Relaxed structures: amorphous Ti58Si18B13Zr11

A learned potential made each cell by melting and quenching, and DFT then relaxed it at 0 K.

A cell of the glass, with its volume free (B12Si18Ti57Zr11), relaxed in r2SCAN:
98
Lattice="11.5553 0 0 0 11.5553 0 0 0 11.5553" pbc="T T T"
B 5.254 6.284 0.189
Ti 11.101 4.21 0.313
Ti 7.823 3.051 0.593
Ti 2.973 4.596 0.635
Zr 5.347 10.148 0.791
Zr 1.935 10.227 1.38
Si 4.126 2.385 1.507
Ti 8.407 5.656 1.459
Ti 6.435 1.031 1.554
Si 10.691 6.495 1.632
Ti 1.595 7.147 1.616
Ti 5.651 4.51 1.77
Si 4.052 6.518 1.816
Zr 10.697 9.242 1.817
Ti 6.408 7.605 1.864
Ti 9.771 1.099 1.974
Si 8.017 10.333 2.084
Ti 1.311 2.184 2.214
Si 1.155 4.808 2.533
Ti 10.318 3.985 2.831
Ti 3.944 8.575 3.192
Zr 3.59 0.432 3.346
Ti 8.083 2.887 3.357
B 5.193 6.287 3.456
Ti 3.373 3.741 3.552
Ti 8.684 8.02 3.591
Si 1.294 8.714 3.702
Ti 5.995 10.022 3.669
Ti 5.548 2.507 3.783
Ti 7.42 5.481 3.84
Si 9.704 10.803 3.834
Ti 0.72 11.481 3.968
Ti 7.529 0.567 4.124
Ti 2.765 6.351 4.116
Ti 11.313 6.58 4.096
Ti 10.648 2.175 4.496
B 1.871 1.917 4.609
Ti 1.143 4.159 5.035
Ti 6.324 7.666 4.954
Ti 5.232 4.96 5.323
Ti 10.751 9.068 5.323
Ti 9.596 4.771 5.431
B 2.44 0.543 5.632
Ti 2.93 9.825 5.581
Ti 7.889 9.873 5.727
Zr 5.271 0.099 5.848
Ti 9.591 0.448 6.094
B 7.459 5.536 6.08
Ti 3.662 2.627 6.174
Zr 7.256 2.971 6.227
B 10.863 7.013 6.211
Si 4.136 7.55 6.17
Ti 1.475 7.528 6.284
Ti 8.723 7.347 6.537
Ti 0.725 1.817 6.72
Ti 0.533 10.829 6.813
Si 9.791 2.767 7.237
Ti 3.35 5.427 7.179
B 9.808 10.066 7.213
Ti 11.299 5.271 7.374
Si 1.669 3.827 7.647
B 1.902 9.425 7.639
Ti 5.748 9.386 7.562
Ti 6.158 6.595 7.673
Ti 3.314 11.507 7.873
Ti 7.47 0.038 7.972
Si 5.442 1.777 8.023
Si 5.487 4.137 8.141
Ti 8.765 4.994 8.161
Zr 11.249 8.311 8.308
Ti 3.3 8.026 8.561
Ti 10.353 0.281 8.815
Ti 8.372 9.218 8.835
B 7.953 7.056 8.972
Ti 3.289 2.841 9.139
Si 1.336 1.024 9.157
Ti 7.88 2.46 9.217
Ti 11.298 3.061 9.256
B 10.595 5.061 9.676
B 6.518 10.167 9.726
Zr 1.437 5.679 9.829
Ti 4.307 5.715 9.807
Si 4.364 9.983 9.841
Ti 1.668 10.168 9.754
Ti 5.738 0.645 10.255
B 9.322 4.058 10.333
Ti 6.134 7.964 10.276
Zr 7.098 5.231 10.445
Si 10.621 9.833 10.564
Zr 9.726 7.029 10.674
Ti 5.263 3.166 10.809
Si 9.743 1.993 10.942
Si 0.8 8.161 11.014
Si 1.557 2.788 11.093
Zr 8.331 11.21 11.073
Ti 3.191 0.709 11.245
Ti 3.48 7.957 11.343
Ti 0.169 0.587 11.486

A cell of the glass, with its volume free (B14Si18Ti59Zr11), relaxed in r2SCAN:
102
Lattice="11.6637 0 0 0 11.6637 0 0 0 11.6637" pbc="T T T"
Ti 8.933 4.751 0.018
Ti 3.499 5.559 0.298
Ti 1.478 1.728 0.412
B 6.375 0.113 0.518
Ti 0.88 4.582 0.636
Ti 8.047 2.102 0.677
Ti 1.748 7.698 0.682
Ti 8.638 11.139 0.72
Ti 4.117 0.884 0.805
Ti 1.809 10.577 0.783
Si 11.083 0.427 1.189
Zr 8.596 8.245 1.247
Ti 5.356 7.852 1.261
B 6.285 10.095 1.291
Ti 10.605 3.072 1.931
Ti 10.754 6.257 1.86
Ti 5.769 2.799 1.977
Ti 11.099 9.505 1.957
Ti 3.218 3.32 2.112
Si 5.177 5.365 2.226
Ti 4.15 10.241 2.439
B 1.12 2.854 2.544
Zr 7.789 5.727 2.523
Ti 6.763 0.301 2.714
Ti 1.343 0.604 2.941
Ti 3.065 6.676 2.875
Si 3.985 1.06 3.302
Ti 8.113 2.956 3.252
B 4.508 8.206 3.292
Si 8.903 10.183 3.296
Ti 1.146 4.858 3.39
Ti 1.914 9.215 3.373
Ti 9.917 0.735 3.506
Ti 6.535 9.163 3.504
B 6.274 4.339 3.794
Si 0.137 7.481 3.997
Si 4.055 4.558 4.261
Ti 11.106 2.762 4.633
Zr 8.997 7.769 4.587
Si 5.29 11.084 4.589
Ti 5.629 6.618 4.653
Ti 5.771 2.299 4.838
Ti 2.423 2.67 4.843
Ti 10.6 5.351 4.776
Ti 11.261 10.155 4.771
B 0.321 0.741 4.97
Ti 4.035 8.839 5.273
Ti 7.666 11.473 5.389
Zr 2.597 11.432 5.479
Si 8.612 2.293 5.623
Ti 7.658 4.69 5.569
B 0.819 4.193 5.704
Zr 2.342 6.304 5.681
Si 1.646 9 6.041
Ti 6.133 9.356 6.432
Zr 10.118 0.353 6.633
Ti 4.973 4.208 6.659
Ti 5.039 0.46 6.833
Si 9.48 5.933 6.836
Si 7.374 7.187 6.789
Ti 11.153 7.881 6.771
Ti 0.867 1.927 6.959
Si 2.339 3.994 7.086
Si 4.622 7.163 7.35
Ti 8.837 9.387 7.365
Ti 6.975 2.326 7.617
Ti 0.282 5.407 7.769
Ti 0.521 10.267 7.933
Zr 9.891 3.341 7.956
Ti 3.71 9.824 8.043
Ti 3.705 2.172 8.182
Ti 1.919 7.605 8.194
Ti 6.638 10.984 8.379
Zr 6.815 5.304 8.626
B 10.103 10.672 8.761
Ti 3.749 5.152 8.895
B 10.545 9.004 8.886
B 4.404 0.105 9.011
Si 11.236 0.942 8.973
B 5.319 3.446 9.098
Ti 6.417 8.454 9.072
Zr 9.24 6.909 9.214
Zr 1.242 3.258 9.541
Ti 2.005 0.286 9.596
Ti 8.725 0.586 9.564
Si 8.02 3.074 9.947
Si 1.965 9.423 10.073
Ti 5.992 1.382 10.248
Si 10.975 4.973 10.183
Si 1.662 5.983 10.203
Ti 4.012 7.542 10.202
Ti 8.779 9.483 10.232
B 3.852 1.035 10.291
Ti 11.418 7.72 10.7
Ti 11.253 10.652 10.726
B 7.031 10.943 10.67
Ti 3.71 3.118 10.887
Zr 4.587 10.322 10.924
Ti 10.485 2.288 11.022
Ti 6.957 6.829 11.072
Ti 6.048 4.341 11.368
B 6.856 9.303 11.482

A cell of the glass, with its volume free (B12Si18Ti57Zr11), relaxed in r2SCAN:
98
Lattice="11.562 0 0 0 11.562 0 0 0 11.562" pbc="T T T"
Ti 5.12 2.01 0.096
Ti 2.807 8.351 0.076
B 7.574 1.648 0.356
Si 2.593 2.491 0.416
Ti 0.073 1.885 0.485
B 5.855 4.421 0.602
Ti 7.957 5.711 0.613
Zr 7.151 8.591 0.637
Ti 3.046 11.276 0.573
Si 10.551 6.026 0.739
Ti 5.186 6.679 0.795
Ti 0.951 4.359 1.124
Ti 6.378 11.391 1.338
Ti 9.454 3.458 1.418
Si 2.787 6.032 1.442
Zr 9.316 0.328 1.547
Ti 9.83 8.408 1.453
Si 4.658 9.379 1.483
Ti 0.442 10.678 1.48
Ti 0.829 7.631 1.745
Ti 6.796 2.711 1.983
Ti 4.239 4.013 2.22
Ti 1.83 1.526 2.72
Ti 4.594 1.006 2.974
Si 8.099 10.004 2.985
Ti 2.699 10.103 3.024
Zr 6.714 5.288 3.127
Si 11.444 3.364 3.235
Ti 10.339 5.822 3.35
Zr 3.953 7.29 3.532
Ti 8.072 7.573 3.473
Ti 10.623 9.813 3.631
Ti 1.943 5.124 3.817
B 0.966 11.14 3.799
Ti 8.853 3.294 3.946
Zr 5.666 9.691 4.015
Ti 10.916 0.989 4.092
Ti 1.123 7.974 4.238
Ti 7.342 0.635 4.327
Si 5.902 2.914 4.273
Si 3.399 2.965 4.431
Si 6.285 7.036 5.196
Zr 2.655 0.533 5.348
Si 0.251 5.931 5.535
Ti 10.21 7.949 5.481
Si 3.332 9.362 5.5
Ti 4.814 4.952 5.628
Ti 8.6 5.698 5.617
Si 9.273 1.589 5.897
Ti 7.764 9.059 5.944
Si 9.942 10.69 5.92
Ti 10.587 3.7 6.05
Ti 0.859 9.946 5.995
Ti 7.421 3.346 6.293
Ti 2.569 6.84 6.329
Ti 4.931 1.952 6.48
Zr 1.97 3.849 6.586
B 0.52 7.8 6.671
Ti 5.498 10.766 6.838
Ti 4.918 8.105 7.029
Zr 0.166 0.996 7.478
B 4.275 5.893 7.577
Zr 8.032 11.543 7.589
Si 8.901 7.29 7.667
Ti 2.996 10.653 7.902
Ti 6.565 6.097 8.019
Si 2.866 1.828 8.075
Ti 10.529 9.248 8.126
Zr 11.417 5.986 8.172
Si 6.695 2.215 8.428
Ti 9.263 2.195 8.438
B 11.164 3.431 8.356
Ti 8.768 4.729 8.359
Ti 4.665 3.86 8.61
Si 2.563 5.606 8.748
Ti 1.848 8.261 8.697
B 0.894 10.4 8.895
Zr 6.999 8.916 8.968
Ti 4.851 0.712 9.236
B 11.273 2.141 9.638
Ti 4.604 7.025 9.628
Ti 1.493 3.514 9.736
Ti 10.537 11.544 9.935
Ti 1.749 0.725 10.064
B 3.459 2.405 10.091
B 2.203 10.067 10.06
Ti 9.299 7.175 10.223
Ti 7.443 0.291 10.287
Ti 4.539 9.805 10.266
B 6.865 6.76 10.358
Ti 10.431 4.24 10.488
Ti 7.334 3.53 10.568
B 5.895 5.341 10.589
Ti 0.221 9.019 10.718
Ti 1.188 6.31 10.822
Ti 9.157 9.783 10.771
Si 9.356 1.964 10.936
Ti 3.75 4.622 11.049

A cell of the glass, with its volume free (B14Si18Ti59Zr11), relaxed in r2SCAN:
102
Lattice="11.6855 0 0 0 11.6855 0 0 0 11.6855" pbc="T T T"
Si 10.831 9.272 0.446
Zr 8.753 3.658 0.547
Si 5.284 6.154 0.588
Ti 4.225 8.525 0.596
Ti 2.576 2.839 0.814
Si 1.192 0.461 0.858
Ti 7.063 8.161 1.085
Ti 11.432 2.439 1.378
Ti 0.54 7.108 1.364
Zr 9.545 0.183 1.513
Zr 6.337 11.231 1.48
Ti 5.655 3.684 1.56
B 1.024 4.675 1.666
Ti 3.269 10.952 1.699
Ti 3.209 5.458 1.824
Si 7.922 5.861 1.971
Si 7.516 1.935 2.112
Si 4.222 1.538 2.415
Ti 9.596 8.38 2.489
Ti 0.394 10.229 2.527
B 9.457 2.438 2.589
Zr 10.494 4.765 2.731
Ti 2.773 8.098 2.812
Si 5.094 9.246 2.821
Si 1.359 3.329 3.157
Ti 5.67 6.664 3.181
Ti 1.922 0.95 3.447
B 0.609 8.052 3.423
B 11.001 6.876 3.662
Ti 3.976 3.779 3.811
Ti 1.294 5.682 3.828
Ti 7.824 3.948 3.88
Si 9.813 10.619 3.915
Ti 7.215 9.88 4.021
Ti 11.013 1.742 4.067
B 3.594 6.194 4.112
Ti 5.966 1.832 4.151
Ti 8.46 1.011 4.385
Ti 4.425 11.25 4.416
Ti 8.621 6.794 4.574
Ti 1.921 9.963 4.762
Ti 10.835 8.582 5.026
Ti 4.264 8.401 5.095
Ti 1.774 7.312 5.433
Si 6.67 7.905 5.608
Ti 1.199 3.094 5.74
Ti 10.743 5.594 5.746
Ti 11.29 11.284 5.883
Ti 5.788 5.536 5.959
Si 2.071 0.491 6.054
Ti 3.18 4.919 6.111
Ti 3.967 2.119 6.214
B 5.979 9.776 6.19
Ti 8.552 9.622 6.344
Ti 6.665 0.218 6.35
Ti 6.681 2.861 6.401
Si 8.266 4.91 6.406
B 1.135 5.453 6.456
B 0.621 9.215 6.461
Zr 9.682 2.535 6.698
B 9.798 7.721 6.918
Si 2.496 8.743 7.182
B 10.74 9.36 7.177
Ti 5.003 7.986 7.517
Zr 4.065 10.859 7.51
Ti 0.286 7.36 7.713
Si 4.784 3.806 7.94
B 2.917 1.2 8.029
Ti 7.562 7.195 8.038
Zr 0.429 1.359 8.117
Zr 0.13 4.311 8.278
Ti 9.749 11.365 8.262
Si 7.744 1.401 8.436
Ti 2.967 6.154 8.375
Ti 9.743 5.909 8.467
Ti 0.814 10.282 8.458
Si 5.617 5.794 8.693
Ti 7.463 3.945 8.81
Zr 6.909 10.242 8.782
Ti 5.142 1.485 8.908
Ti 9.571 8.746 9.031
Ti 2.59 3.261 9.091
Ti 2.888 8.739 9.607
Ti 9.819 2.3 9.896
Ti 5.35 7.74 10.144
Ti 2.588 0.512 10.2
B 9.411 4.589 10.186
Ti 0.339 7.854 10.309
B 7.594 8.307 10.371
Ti 4.886 4.076 10.6
Si 0.688 2.231 10.652
Ti 7.292 5.764 10.705
Ti 4.721 10.718 10.655
Ti 11.237 11.431 10.679
Ti 7.258 1.465 11.032
Ti 2.719 6.371 11.038
B 6.465 9.456 11.133
Zr 0.075 4.788 11.183
Ti 8.596 10.208 11.188
Zr 9.509 6.922 11.489
Si 4.687 1.487 11.591
Ti 1.739 9.759 11.659

A cell of the glass, with its volume free (B12Si18Ti57Zr11), relaxed in r2SCAN:
98
Lattice="11.5556 0 0 0 11.5556 0 0 0 11.5556" pbc="T T T"
Ti 10.007 5.237 0.012
Si 4.264 10.285 0.041
Ti 0.028 7.442 0.136
B 1.327 2.758 0.229
Ti 4.78 1.281 0.387
Ti 4.859 6.212 0.505
Si 9.114 9.437 0.642
Si 9.051 3.008 0.76
Ti 7.65 6.931 0.848
Ti 9.915 0.582 0.996
B 0.579 1.492 1.157
Zr 1.704 5.184 1.181
Zr 6.77 11.083 1.307
Zr 2.803 8.443 1.366
Ti 0.175 9.935 1.38
Si 5.51 8.528 1.467
B 6.429 5.077 1.913
Ti 11.213 3.329 2.009
Ti 6.666 2.485 2.085
B 11.033 5.7 2.097
Ti 3.059 11.306 2.238
Ti 2.393 2.421 2.35
Ti 4.512 4.126 2.36
Ti 8.617 4.948 2.473
Ti 9.804 7.585 2.46
Ti 7.512 8.921 2.937
Ti 9.365 10.736 2.898
Ti 0.822 7.422 2.985
Si 3.127 6.198 3.18
B 1.434 9.891 3.205
Ti 5.581 6.695 3.316
Zr 0.359 0.671 3.385
Ti 8.841 2.219 3.593
B 2.984 9.525 3.558
Ti 5.036 10.045 3.605
Si 7.124 0.085 4.027
Ti 4.872 1.517 4.265
Ti 6.667 4.231 4.326
Ti 1.315 4.491 4.292
Ti 10.443 5.449 4.357
Zr 10.971 9.287 4.56
Ti 7.913 6.806 4.817
Ti 3.858 4.347 4.941
Ti 3.142 8.023 5.106
Si 2.325 2.153 5.174
Ti 2.721 11.05 5.159
Ti 9.484 0.414 5.252
Si 5.849 8.355 5.301
Ti 8.234 9.524 5.444
Si 0.68 6.943 5.569
Ti 11.143 2.597 5.708
Si 0.291 11.553 5.98
Ti 7.184 1.78 6.054
B 5.553 3.477 6.116
Ti 8.79 4.155 6.322
Ti 5.404 6.072 6.446
Ti 5.389 10.732 6.476
Ti 9.725 7.206 6.722
B 7.656 6.011 6.963
B 4.546 8.103 6.987
Ti 4.265 1.933 7.1
Ti 2.098 3.869 7.168
B 4.4 4.222 7.202
Ti 11.231 5.062 7.175
Ti 0.527 9.25 7.167
Si 3.069 9.515 7.395
Si 7.798 11.026 7.378
Zr 2.379 6.789 7.789
Zr 7.053 8.271 7.79
Ti 10.141 0.594 7.92
Si 9.594 9.472 7.906
Ti 1.564 0.532 8.049
Ti 6.605 4.106 8.069
Si 0.078 2.698 8.277
Ti 6.743 1.225 8.675
Ti 8.883 5.657 8.882
B 6.338 10.449 8.902
Si 11.341 7.321 8.989
Ti 9.144 3.15 9.16
Zr 4.081 11.407 9.192
Ti 4.123 5.031 9.318
Ti 4.449 8.199 9.278
Ti 2.356 2.376 9.646
Si 4.986 2.652 9.651
Ti 1.965 9.171 9.799
Zr 0.801 4.733 9.92
Si 6.477 6.538 9.931
Ti 8.477 10.814 9.928
Zr 11.229 10.217 9.954
Ti 9.036 7.965 10.117
B 6.274 11.283 10.41
Ti 11.125 1.859 10.633
Si 2.632 6.752 10.66
Ti 6.561 9.009 10.759
Ti 7.508 1.513 11.089
Zr 6.806 4.199 11.169
Ti 2.044 0.322 11.427
Ti 3.596 3.602 11.554

A cell of the glass, with its volume free (B14Si18Ti59Zr11), relaxed in r2SCAN:
102
Lattice="11.6471 0 0 0 11.6471 0 0 0 11.6471" pbc="T T T"
Si 4.037 1.124 0.121
Ti 10.273 3.772 0.063
Si 10.64 6.268 0.144
Ti 1.678 0.312 0.251
Ti 2.883 7.34 0.426
Zr 4.88 10.074 0.441
Si 7.171 11.515 0.416
Ti 8.1 6.291 0.466
Ti 8.294 9.219 0.872
Si 7.893 3.602 1.097
Ti 11.094 10.739 1.293
Ti 2.045 9.54 1.617
Ti 5.735 4.736 1.704
Zr 0.97 5.177 1.695
Ti 3.053 2.943 1.776
Zr 9.055 1.249 1.853
Zr 5.989 1.796 1.914
Ti 11.128 8.045 1.9
Zr 6.053 7.63 2.04
Ti 0.38 2.022 2.086
Ti 9.82 5.004 2.386
Ti 3.65 5.807 2.485
B 1.146 11.55 2.565
Si 8.801 7.435 2.746
B 7.595 5.737 2.826
Zr 3.522 0.131 2.933
Ti 6.612 10.674 2.915
Si 1.713 7.446 3.169
Ti 9.292 9.912 3.418
Si 10.891 0.332 3.65
Ti 3.966 8.711 3.709
Ti 7.742 3.43 3.818
Si 1.452 3.586 3.92
Ti 0.677 9.796 3.988
Ti 10.541 2.873 4.349
Ti 4.11 3.09 4.358
Ti 8.227 0.735 4.543
Ti 5.939 5.391 4.468
Si 5.64 0.976 4.589
Ti 7.112 8.19 4.636
Ti 8.791 5.898 4.808
Ti 1.407 1.119 4.921
Ti 2.872 5.571 4.875
Zr 0.025 6.062 4.968
B 7.883 10.222 5.305
Si 2.881 10.542 5.267
Ti 5.533 10.234 5.573
Ti 2.038 8.094 5.714
Ti 9.823 8.38 5.722
Ti 10.066 10.846 5.822
B 8.474 2.477 5.979
B 7.892 4.132 5.964
Ti 6.062 2.972 6.148
B 4.561 4.806 6.149
Zr 4.965 7.226 6.448
Ti 0.847 3.573 6.462
Ti 9.969 4.134 6.671
Ti 4.066 0.636 6.811
Ti 10.557 1.383 6.812
B 10.114 6.394 6.934
Ti 1.021 10.503 7.012
Ti 3.294 3.319 7.117
Ti 7.243 0.378 7.203
Ti 7.724 5.988 7.264
Ti 7.331 9.057 7.262
Ti 2.269 5.993 7.363
B 11.605 5.561 7.487
Ti 3.463 9.397 7.509
Si 1.579 1.249 7.728
Ti 0.045 7.88 7.764
B 9.349 7.645 7.951
B 5.474 10.68 8.036
Ti 8.031 3.047 8.234
Ti 9.759 9.886 8.324
Si 5.402 2.35 8.405
Ti 5.202 4.917 8.433
Si 9.259 0.672 8.891
B 3.121 4.65 9.129
Zr 11.287 2.702 9.19
Zr 9.826 5.577 9.252
Ti 5.132 8.706 9.359
Ti 3.242 11.206 9.521
Si 3.486 6.671 9.558
Ti 7.689 7.564 9.56
Ti 0.264 11.168 9.625
Ti 3 2.472 9.697
Ti 1.873 8.757 9.828
Ti 7.361 10.269 9.792
Si 7.337 4.951 9.917
Ti 5.696 0.534 9.981
Zr 1.02 5.569 10.026
Ti 10.375 8.513 10.521
Ti 8.121 1.909 10.748
Ti 5.598 3.269 10.911
Si 9.478 10.973 10.975
Ti 5.506 6.402 11.11
B 6.574 8.358 11.293
Si 10.908 1.274 11.458
Si 1.217 3.104 11.533
Ti 3.442 4.755 11.46
B 0.662 7.598 11.507
B 0.545 9.315 11.607
